Relaxed surfaces of WTi3Sc4N8 (R-3m)

Miller indices refer to the conventional cell with roughly a = 6.2 Å, c = 15.2 Å. A slab's termination, or an adsorbate's site, needn't be the most stable one. Unless it was free, the lattice is the bulk crystal's, which may come from another functional.

A (01-12) slab (24 N, 12 Sc, 9 Ti and 3 W atoms), relaxed in r2SCAN with the first 16 atoms held:
48
Lattice="6.1423 0 0 0 6.1758 0 0 0 25.8665" pbc="T T F"
N 0 0.029 11.821
N 3.071 0.026 11.805
Sc 1.536 1.628 11.845
Sc 4.607 1.628 11.845
Ti 1.536 4.715 11.845
Ti 4.607 4.715 11.845
N 0 3.229 11.886
N 3.071 3.226 11.87
Sc 0 0.1 14.023
Sc 3.071 0.1 14.023
Ti 0 3.188 14.023
W 3.071 3.188 14.023
N 1.525 4.687 13.984
N 4.617 4.687 13.984
N 1.525 1.689 14.062
N 4.617 1.689 14.062
N 0 0.114 7.398
N 3.071 0.118 7.547
N 0 3.047 7.496
N 3.071 3.054 7.457
Sc 1.532 4.689 7.5
Sc 4.61 4.689 7.5
Ti 1.515 1.565 7.662
Ti 4.627 1.565 7.662
W 0 0.073 9.633
N 1.55 1.583 9.631
N 4.593 1.583 9.631
Ti 3.071 0.029 9.703
Sc 0 3.202 9.699
Sc 3.071 3.175 9.674
N 1.555 4.741 9.666
N 4.588 4.741 9.666
N 0 0.154 16.18
Ti 1.521 1.679 16.186
Ti 4.621 1.679 16.186
N 0 3.153 16.207
N 3.071 3.151 16.202
Sc 1.538 4.715 16.168
Sc 4.605 4.715 16.168
N 3.071 0.166 16.251
W 0 0.174 18.147
Ti 3.071 0.148 18.216
Sc 3.071 3.2 18.339
N 1.528 1.611 18.407
N 4.615 1.611 18.407
Sc 0 3.223 18.377
N 1.521 4.869 18.419
N 4.622 4.869 18.419
